Relaxed point defects in Al19Ir8Li9 (P-31m)

Each is one defect in a periodic cell, named by the atoms that it adds and removes. Nearby atoms may have rearranged, and its site needn't be the most stable one. Unless it was free, the lattice is the bulk crystal's, which may come from another functional.

One interstitial H atom (Al19HIr8Li9), relaxed in r2SCAN with the lattice free:
37
Lattice="7.3785 0.0345 -0.0283 3.6593 -6.4073 0.0284 0.0401 0.0695 -10.4943" pbc="T T T"
Ir 7.399 -4.231 -10.492
Ir 3.702 -2.096 -10.492
Al 4.986 -4.142 -9.55
Al 8.668 -2.161 -9.62
Al 4.86 0.037 -9.62
Li 9.875 -4.251 -8.772
Li 2.447 0.037 -8.772
Li 6.207 -2.026 -8.661
Al 7.405 -4.222 -7.863
Al 3.706 -2.086 -7.863
Al 3.711 -6.349 -7.757
Ir 4.943 -4.216 -6.993
Ir 8.622 -2.052 -7.041
Ir 4.977 0.052 -7.041
Al 2.468 -4.212 -6.111
Al 6.17 -2.091 -6.085
Al 2.524 0.05 -6.139
Li 3.707 -6.357 -5.29
Li 7.401 -4.212 -5.246
Li 3.718 -2.085 -5.246
Al 8.614 -6.341 -4.418
Al 4.957 -4.192 -4.399
Al 1.268 -2.099 -4.418
Ir 6.173 -6.371 -3.503
Ir 2.462 -4.228 -3.503
Ir 6.18 -2.072 -3.474
Al 3.775 -6.239 -2.832
Al 7.392 -4.263 -2.627
Al 3.678 -2.118 -2.627
H 6.67 -1.225 -2.078
Li 8.545 -2.022 -1.803
Li 5.042 0 -1.803
Li 4.896 -4.297 -1.732
Al 9.755 -4.145 -0.943
Al 2.598 -0.013 -0.943
Al 6.041 -2.313 -0.744
Al 0.013 -0.009 -0.028
